Relaxed structures: I4/mcm Ni2B(110) on Im-3m W(110)

4 cells of Ni2B(110) on 8 of W(110), with [1-10] along [3-31]; the film is strained by +0.6% and −3.9% in the plane and +1.5% along its normal. The learned potential PET-MAD placed the film on the substrate, for up to three pairs of terminations. DFT then relaxed up to 6 Å on each side of the interface, with the rest of the substrate held and the rest of the film rigid, and the same atoms of each slab alone.

The interface (32 B, 64 Ni and 48 W atoms), relaxed in r2SCAN+rVV10:
144
Lattice="-4.5594 5.1584 0 -6.3832 -5.1584 0 0 0 40.32" pbc="T T F"
W -5.47 -3.866 7.211
W -9.118 -1.287 7.211
W -6.382 -1.287 7.211
W -3.647 -1.287 7.211
W -7.294 1.292 7.211
W -4.559 1.292 7.211
W -1.823 1.292 7.211
W -5.47 3.871 7.211
W -6.382 -5.157 9.362
W -7.294 -2.578 9.362
W -4.558 -2.578 9.362
W -8.206 0.001 9.362
W -5.47 0.001 9.362
W -2.734 0.001 9.362
W -6.382 2.58 9.362
W -3.646 2.58 9.362
W -5.471 -3.869 11.59
W -9.119 -1.29 11.59
W -6.383 -1.29 11.59
W -3.647 -1.29 11.59
W -7.295 1.29 11.59
W -4.559 1.29 11.59
W -1.824 1.29 11.59
W -5.471 3.869 11.59
W -7.293 -2.576 13.819
W -4.557 -2.578 13.83
W -8.203 0 13.823
W -5.471 -0.001 13.835
W -2.74 -0.001 13.823
W 0 -0.001 13.814
W -6.386 2.577 13.83
W -3.65 2.575 13.819
W -5.479 -3.856 16.025
W -9.114 -1.294 16.032
W -1.829 1.292 16.032
W -5.464 3.854 16.026
W -6.387 -1.275 16.094
W -3.668 -1.286 16.078
W -7.275 1.284 16.079
W -4.557 1.273 16.094
W -4.559 5.158 18.16
W -7.331 -2.593 18.275
W -4.584 -2.629 18.261
W -8.232 0.023 18.268
W -2.711 -0.025 18.268
W -6.359 2.627 18.262
W -3.613 2.591 18.275
W -5.471 -0.002 18.52
Ni -6.097 -2.155 20.336
Ni -3.809 -1.583 20.276
Ni -10.135 -0.906 20.304
Ni -0.809 0.896 20.304
Ni -7.131 1.569 20.276
Ni -4.843 2.142 20.336
Ni -7.755 -0.638 20.465
Ni -3.187 0.624 20.467
Ni -1.622 -1.254 21.279
Ni -5.471 -0.007 21.344
Ni -9.318 1.24 21.278
Ni -2.28 2.573 21.371
B -6.678 -3.226 22.034
B -4.264 3.214 22.034
B -5.061 -1.942 22.075
B -9.007 -0.663 22.09
B -3.521 -0.613 22.082
B -7.421 0.599 22.081
B -1.934 0.65 22.091
B -5.88 1.929 22.075
Ni -7.75 2.572 22.607
Ni -4.559 5.152 22.608
Ni -7.016 -1.332 22.674
Ni -3.926 1.318 22.674
Ni -7.876 -3.434 23.812
Ni -5.545 -3.037 23.813
Ni -4.694 -0.86 23.814
Ni -2.373 -0.432 23.809
Ni -8.569 0.419 23.809
Ni -6.247 0.846 23.814
Ni -5.396 3.023 23.814
Ni -3.065 3.421 23.812
Ni -7.064 -1.301 24.994
Ni -3.878 1.287 24.994
Ni -7.751 2.572 24.974
Ni -4.559 5.152 24.972
B -6.724 -3.23 25.592
B -5.128 -1.942 25.563
B -9.004 -0.652 25.563
B -3.533 -0.651 25.592
B -7.408 0.639 25.592
B -1.937 0.638 25.563
B -5.812 1.927 25.563
B -4.216 3.218 25.592
Ni -5.471 -0.007 26.171
Ni -9.347 1.282 26.171
Ni -2.28 2.572 26.171
Ni -6.155 3.862 26.171
Ni -6.29 -2.149 27.344
Ni -3.967 -1.733 27.344
Ni -10.165 -0.859 27.344
Ni -7.843 -0.443 27.344
Ni -3.098 0.43 27.344
Ni -0.776 0.846 27.344
Ni -6.973 1.72 27.344
Ni -4.651 2.136 27.344
Ni -5.471 -0.006 28.517
Ni -9.346 1.283 28.517
Ni -2.279 2.573 28.517
Ni -6.155 3.863 28.517
B -6.724 -3.231 29.087
B -5.129 -1.941 29.118
B -9.005 -0.651 29.118
B -3.532 -0.652 29.087
B -7.408 0.638 29.087
B -1.938 0.638 29.118
B -5.813 1.928 29.118
B -4.216 3.217 29.087
Ni -7.067 -1.297 29.703
Ni -3.875 1.283 29.703
Ni -7.751 2.572 29.703
Ni -4.559 5.151 29.703
Ni -7.888 -3.439 30.848
Ni -4.697 -0.859 30.848
Ni -8.572 0.43 30.848
Ni -5.381 3.009 30.848
Ni -5.567 -3.027 30.85
Ni -2.376 -0.448 30.85
Ni -6.251 0.842 30.85
Ni -3.06 3.421 30.85
Ni -7.072 -1.296 32.082
Ni -3.88 1.283 32.082
Ni -7.756 2.573 32.082
Ni -4.564 5.152 32.082
B -6.721 -3.228 32.632
B -5.133 -1.943 32.585
B -9.008 -0.654 32.585
B -3.529 -0.649 32.632
B -7.405 0.641 32.632
B -1.941 0.636 32.585
B -5.817 1.926 32.585
B -4.213 3.22 32.632
Ni -5.471 -0.011 33.151
Ni -9.346 1.278 33.151
Ni -2.279 2.568 33.151
Ni -6.155 3.857 33.151

The strained slab of I4/mcm Ni2B(110) alone (32 B and 64 Ni atoms), relaxed in r2SCAN+rVV10:
96
Lattice="-4.5594 5.1584 0 -6.3832 -5.1584 0 0 0 25.92" pbc="T T F"
Ni -6.289 -2.16 6.586
Ni -3.974 -1.727 6.586
Ni -10.165 -0.871 6.586
Ni -7.849 -0.437 6.586
Ni -3.098 0.419 6.586
Ni -0.782 0.853 6.586
Ni -6.973 1.708 6.586
Ni -4.658 2.142 6.586
Ni -5.473 -0.009 7.517
Ni -9.349 1.281 7.517
Ni -2.282 2.57 7.517
Ni -6.157 3.86 7.517
B -6.727 -3.233 8.217
B -5.132 -1.943 8.233
B -9.007 -0.654 8.233
B -3.536 -0.654 8.217
B -7.411 0.636 8.217
B -1.94 0.636 8.233
B -5.816 1.925 8.233
B -4.22 3.215 8.217
Ni -7.069 -1.298 8.839
Ni -3.878 1.281 8.839
Ni -7.753 2.57 8.839
Ni -4.562 5.15 8.839
Ni -7.889 -3.439 9.978
Ni -5.565 -3.027 9.977
Ni -4.698 -0.86 9.978
Ni -2.374 -0.447 9.977
Ni -8.573 0.43 9.978
Ni -6.249 0.842 9.977
Ni -5.382 3.009 9.978
Ni -3.058 3.421 9.977
Ni -7.07 -1.299 11.168
Ni -3.878 1.281 11.168
Ni -7.754 2.57 11.168
Ni -4.562 5.149 11.168
B -5.131 -1.944 11.729
B -9.007 -0.654 11.729
B -1.94 0.635 11.729
B -5.815 1.925 11.729
B -6.727 -3.232 11.758
B -3.535 -0.653 11.758
B -7.411 0.636 11.758
B -4.219 3.216 11.758
Ni -5.474 -0.009 12.337
Ni -9.35 1.28 12.337
Ni -2.283 2.57 12.337
Ni -6.158 3.859 12.337
Ni -6.293 -2.151 13.51
Ni -3.97 -1.735 13.51
Ni -10.168 -0.862 13.51
Ni -7.846 -0.446 13.51
Ni -3.101 0.428 13.51
Ni -0.779 0.844 13.51
Ni -6.976 1.718 13.51
Ni -4.654 2.134 13.51
Ni -5.474 -0.008 14.683
Ni -9.349 1.281 14.683
Ni -2.282 2.571 14.683
Ni -6.158 3.86 14.683
B -6.727 -3.233 15.253
B -5.132 -1.943 15.284
B -9.008 -0.654 15.284
B -3.535 -0.654 15.253
B -7.411 0.635 15.253
B -1.94 0.636 15.284
B -5.816 1.926 15.284
B -4.219 3.215 15.253
Ni -7.07 -1.299 15.869
Ni -3.878 1.28 15.869
Ni -7.754 2.57 15.869
Ni -4.562 5.149 15.869
Ni -7.891 -3.441 17.014
Ni -5.57 -3.029 17.017
Ni -4.7 -0.862 17.014
Ni -2.379 -0.45 17.017
Ni -8.575 0.428 17.014
Ni -6.254 0.839 17.017
Ni -5.384 3.007 17.014
Ni -3.063 3.419 17.017
Ni -7.075 -1.298 18.248
Ni -3.883 1.281 18.248
Ni -7.759 2.57 18.248
Ni -4.567 5.15 18.248
B -6.724 -3.23 18.798
B -5.136 -1.946 18.752
B -9.011 -0.656 18.752
B -3.532 -0.651 18.798
B -7.408 0.638 18.798
B -1.944 0.634 18.752
B -5.82 1.923 18.752
B -4.216 3.217 18.798
Ni -5.474 -0.014 19.318
Ni -9.349 1.276 19.318
Ni -2.282 2.565 19.318
Ni -6.158 3.855 19.318

The interface (32 B, 64 Ni and 48 W atoms), relaxed in r2SCAN+rVV10:
144
Lattice="-4.5594 5.1584 0 -6.3832 -5.1584 0 0 0 40.32" pbc="T T F"
W -5.47 -3.866 7.362
W -9.118 -1.287 7.362
W -6.382 -1.287 7.362
W -3.647 -1.287 7.362
W -7.294 1.292 7.362
W -4.559 1.292 7.362
W -1.823 1.292 7.362
W -5.47 3.871 7.362
W -6.382 -5.157 9.513
W -7.294 -2.578 9.513
W -4.558 -2.578 9.513
W -8.206 0.001 9.513
W -5.47 0.001 9.513
W -2.734 0.001 9.513
W -6.382 2.58 9.513
W -3.646 2.58 9.513
W -5.471 -3.869 11.741
W -9.119 -1.29 11.741
W -6.383 -1.29 11.741
W -3.647 -1.29 11.741
W -7.295 1.29 11.741
W -4.559 1.29 11.741
W -1.824 1.29 11.741
W -5.471 3.869 11.741
W -7.301 -2.587 13.977
W -4.56 -2.579 13.963
W -8.215 -0.002 13.963
W -5.464 0.002 13.963
W -2.731 -0.001 13.988
W -0.005 0.001 13.988
W -6.377 2.587 13.977
W -3.648 2.579 13.989
W -6.362 -1.3 16.135
W -7.316 1.301 16.135
W -5.468 -3.879 16.219
W -9.149 -1.295 16.206
W -3.651 -1.278 16.219
W -4.53 1.296 16.206
W -1.812 1.28 16.266
W -5.484 3.88 16.266
W -7.236 -2.492 18.347
W -8.157 -0.042 18.297
W -5.522 0.043 18.297
W -6.443 2.493 18.348
W -4.56 -2.578 18.483
W -3.648 2.58 18.521
W -6.4 -5.096 18.627
W -2.718 -0.06 18.628
Ni -1.802 1.83 20.288
Ni -5.495 3.334 20.288
Ni -4.796 -0.742 20.359
Ni -8.882 0.746 20.359
B -8.469 -1.288 20.453
B -6.839 0.003 20.468
B -5.211 1.293 20.45
B -6.213 -3.841 20.726
B -2.907 -1.312 20.727
B -1.368 0.003 20.843
B -4.56 -2.577 20.936
B -3.648 2.582 20.861
Ni -6.568 -1.911 21.265
Ni -7.112 1.917 21.265
Ni -10.323 -0.635 21.428
Ni -3.357 0.641 21.427
Ni -7.982 -0.222 22.47
Ni -5.698 0.228 22.469
Ni -7.321 -4.07 22.57
Ni -5.012 -3.651 22.595
Ni -4.108 -1.501 22.595
Ni -1.799 -1.082 22.57
Ni -4.805 2.362 22.573
Ni -2.491 2.803 22.573
Ni -6.502 -1.919 23.674
Ni -10.373 -0.639 23.744
Ni -3.307 0.645 23.743
Ni -7.178 1.926 23.674
B -6.162 -3.854 24.343
B -4.56 -2.576 24.313
B -8.412 -1.261 24.282
B -2.959 -1.298 24.343
B -6.84 0.003 24.28
B -1.369 0.003 24.31
B -5.268 1.267 24.282
B -3.648 2.582 24.321
Ni -8.087 -3.204 24.906
Ni -4.918 -0.645 24.908
Ni -8.762 0.652 24.908
Ni -5.593 3.211 24.906
Ni -5.721 -2.784 26.075
Ni -3.399 -2.368 26.075
Ni -9.597 -1.494 26.075
Ni -7.274 -1.079 26.075
Ni -2.53 -0.205 26.075
Ni -0.207 0.211 26.075
Ni -6.405 1.085 26.075
Ni -4.083 1.501 26.075
Ni -8.094 -3.221 27.248
Ni -4.903 -0.641 27.248
Ni -8.778 0.648 27.248
Ni -5.587 3.227 27.248
B -6.156 -3.866 27.828
B -2.964 -1.287 27.828
B -6.84 0.002 27.828
B -3.648 2.582 27.828
B -4.56 -2.576 27.857
B -8.436 -1.286 27.857
B -1.369 0.004 27.857
B -5.244 1.293 27.857
Ni -6.499 -1.932 28.436
Ni -3.307 0.647 28.436
Ni -7.183 1.937 28.436
Ni -3.991 4.516 28.436
Ni -7.317 -4.072 29.607
Ni -4.994 -3.657 29.61
Ni -4.125 -1.493 29.607
Ni -1.802 -1.078 29.61
Ni -8.001 -0.203 29.607
Ni -5.678 0.212 29.61
Ni -4.809 2.376 29.607
Ni -2.486 2.791 29.61
Ni -6.498 -1.929 30.744
Ni -10.373 -0.64 30.744
Ni -3.306 0.65 30.744
Ni -7.182 1.939 30.744
B -6.157 -3.864 31.373
B -4.56 -2.576 31.356
B -8.436 -1.287 31.356
B -2.965 -1.285 31.373
B -6.841 0.004 31.373
B -1.369 0.003 31.356
B -5.244 1.293 31.356
B -3.649 2.584 31.373
Ni -8.092 -3.222 32.045
Ni -4.9 -0.643 32.045
Ni -8.776 0.647 32.045
Ni -5.584 3.226 32.045
Ni -5.718 -2.788 32.991
Ni -3.4 -2.365 32.991
Ni -9.594 -1.498 32.991
Ni -7.275 -1.075 32.991
Ni -2.527 -0.209 32.991
Ni -0.208 0.215 32.991
Ni -6.402 1.081 32.991
Ni -4.084 1.504 32.991

The strained slab of I4/mcm Ni2B(110) alone (32 B and 64 Ni atoms), relaxed in r2SCAN+rVV10:
96
Lattice="-4.5594 5.1584 0 -6.3832 -5.1584 0 0 0 25.92" pbc="T T F"
Ni -8.091 -3.222 6.545
Ni -4.9 -0.642 6.545
Ni -8.776 0.648 6.545
Ni -5.583 3.226 6.545
B -6.152 -3.861 7.129
B -2.961 -1.282 7.129
B -6.838 0.006 7.129
B -3.644 2.587 7.129
B -4.562 -2.576 7.169
B -8.438 -1.287 7.169
B -1.373 0.001 7.169
B -5.247 1.292 7.17
Ni -6.499 -1.928 7.659
Ni -10.375 -0.638 7.659
Ni -3.308 0.651 7.659
Ni -7.183 1.941 7.659
Ni -7.319 -4.068 8.877
Ni -4.991 -3.661 8.879
Ni -4.128 -1.488 8.877
Ni -1.8 -1.082 8.88
Ni -8.003 -0.198 8.878
Ni -5.676 0.208 8.879
Ni -4.811 2.381 8.877
Ni -2.484 2.787 8.879
Ni -6.497 -1.93 10.028
Ni -10.373 -0.64 10.028
Ni -3.306 0.649 10.028
Ni -7.181 1.939 10.028
B -4.56 -2.574 10.63
B -8.435 -1.285 10.63
B -1.368 0.005 10.63
B -5.243 1.295 10.63
B -6.156 -3.864 10.655
B -2.964 -1.285 10.656
B -6.84 0.005 10.656
B -3.648 2.584 10.656
Ni -8.093 -3.219 11.228
Ni -4.902 -0.64 11.228
Ni -8.777 0.65 11.228
Ni -5.586 3.229 11.228
Ni -5.721 -2.782 12.405
Ni -3.398 -2.366 12.405
Ni -9.596 -1.493 12.405
Ni -7.274 -1.077 12.405
Ni -2.529 -0.203 12.405
Ni -0.207 0.213 12.405
Ni -6.405 1.086 12.405
Ni -4.082 1.502 12.405
Ni -8.094 -3.219 13.578
Ni -4.902 -0.64 13.578
Ni -8.778 0.65 13.578
Ni -5.586 3.229 13.578
B -6.155 -3.865 14.158
B -4.56 -2.574 14.187
B -8.435 -1.284 14.187
B -2.964 -1.285 14.158
B -6.839 0.004 14.158
B -1.368 0.005 14.187
B -5.244 1.295 14.187
B -3.648 2.583 14.158
Ni -6.498 -1.93 14.765
Ni -10.374 -0.641 14.765
Ni -3.307 0.649 14.765
Ni -7.182 1.939 14.765
Ni -7.316 -4.07 15.937
Ni -4.993 -3.655 15.94
Ni -4.125 -1.491 15.937
Ni -1.802 -1.076 15.94
Ni -8 -0.201 15.937
Ni -5.677 0.214 15.94
Ni -4.809 2.378 15.937
Ni -2.486 2.793 15.94
Ni -6.497 -1.928 17.074
Ni -10.373 -0.638 17.074
Ni -3.306 0.652 17.074
Ni -7.181 1.941 17.074
B -6.156 -3.863 17.703
B -4.56 -2.574 17.686
B -8.435 -1.285 17.686
B -2.965 -1.283 17.703
B -6.84 0.006 17.703
B -1.368 0.005 17.686
B -5.244 1.294 17.686
B -3.649 2.585 17.703
Ni -8.091 -3.22 18.375
Ni -4.9 -0.641 18.375
Ni -8.775 0.648 18.375
Ni -5.584 3.227 18.375
Ni -5.718 -2.786 19.321
Ni -3.4 -2.363 19.321
Ni -9.594 -1.496 19.321
Ni -7.275 -1.073 19.321
Ni -2.526 -0.207 19.321
Ni -0.208 0.216 19.321
Ni -6.402 1.083 19.321
Ni -4.083 1.506 19.321
